Relaxed structures from a DFT study of gaseous WF5(OEt); name: ethoxopentafluorotungsten

They can include metastable forms and fragments. An ion may have rearranged or come apart. Learned potentials proposed many of the starting structures.

The neutral form of WF5(OEt) (2 C, 5 F, 5 H, 1 O and 1 W atoms, singlet), relaxed in ωB97X-D3(BJ):
14
pbc="F F F"
W -0.623 1.303 -1.07
F -0.64 2.076 0.625
F -0.617 0.601 -2.777
F -2.472 1.329 -1.133
F 1.229 1.405 -1.132
F -0.629 3.042 -1.714
C 1.219 -1.431 0.946
C -0.251 -1.06 0.927
O -0.553 -0.302 -0.243
H 1.85 -0.53 0.953
H 1.482 -2.039 0.067
H 1.436 -2.016 1.853
H -0.902 -1.947 0.909
H -0.528 -0.431 1.789

The cation of WF5(OEt) (2 C, 5 F, 5 H, 1 O and 1 W atoms, charge +1, doublet), relaxed in ωB97X-D3(BJ):
14
pbc="F F F"
W 0.303 1.311 -1.355
F -0.426 0.64 -2.868
F 0.993 1.69 0.295
F 1.914 0.636 -1.843
F -1.365 1.497 -0.656
F 0.525 2.984 -1.952
C -0.883 -1.034 1.54
C 0.43 -1.166 0.599
O 0.074 -0.62 -0.579
H -1.729 -1.531 1.053
H -1.08 0.03 1.724
H -0.582 -1.554 2.461
H 1.251 -0.629 1.103
H 0.576 -2.254 0.478

The anion of WF5(OEt) (2 C, 5 F, 5 H, 1 O and 1 W atoms, charge -1, doublet), relaxed in ωB97X-D3(BJ):
14
pbc="F F F"
W -0.647 1.278 -1.043
F -0.825 1.922 0.782
F -0.46 0.662 -2.856
F -2.558 1.334 -1.29
F 1.286 1.354 -0.869
F -0.598 3.076 -1.616
C 1.218 -1.437 0.869
C -0.239 -1 0.92
O -0.64 -0.44 -0.306
H 1.859 -0.575 0.634
H 1.367 -2.2 0.087
H 1.524 -1.864 1.84
H -0.897 -1.863 1.135
H -0.391 -0.248 1.714

The neutral form of WF4(OEt) (2 C, 4 F, 5 H, 1 O and 1 W atoms, doublet), relaxed in ωB97X-D3(BJ):
13
pbc="F F F"
W 1.348 1.289 0.094
F 1.608 2.614 -1.152
F 1.278 2.598 1.456
F 2.399 0.243 1.18
F 1.515 -0.007 -1.297
C -0.914 -1.545 0.284
C -1.16 -0.215 -0.399
O -0.426 0.84 0.268
H 0.144 -1.838 0.198
H -1.524 -2.327 -0.193
H -1.186 -1.493 1.35
H -2.216 0.087 -0.33
H -0.865 -0.244 -1.457

The cation of WF4(OEt) (2 C, 4 F, 5 H, 1 O and 1 W atoms, charge +1, singlet), relaxed in ωB97X-D3(BJ):
13
pbc="F F F"
W 1.476 1.294 0.018
F 1.415 2.886 -0.852
F 1.238 2.257 1.541
F 2.411 0.132 1.056
F 2.545 0.733 -1.34
C -1.084 -1.608 0.314
C -1.291 -0.313 -0.419
O -0.049 0.536 -0.276
H -0.25 -2.188 -0.109
H -2.004 -2.201 0.188
H -0.93 -1.448 1.391
H -2.078 0.331 -0.005
H -1.398 -0.411 -1.508

The anion of WF4(OEt) (2 C, 4 F, 5 H, 1 O and 1 W atoms, charge -1, triplet), relaxed in ωB97X-D3(BJ):
13
pbc="F F F"
W 1.314 1.284 0.114
F 1.781 2.599 -1.192
F 1.258 2.701 1.519
F 2.587 0.317 1.163
F 1.468 -0.129 -1.322
C -0.925 -1.554 0.261
C -1.208 -0.197 -0.368
O -0.525 0.84 0.32
H 0.147 -1.786 0.167
H -1.5 -2.348 -0.247
H -1.198 -1.55 1.329
H -2.289 0.035 -0.312
H -0.911 -0.211 -1.43
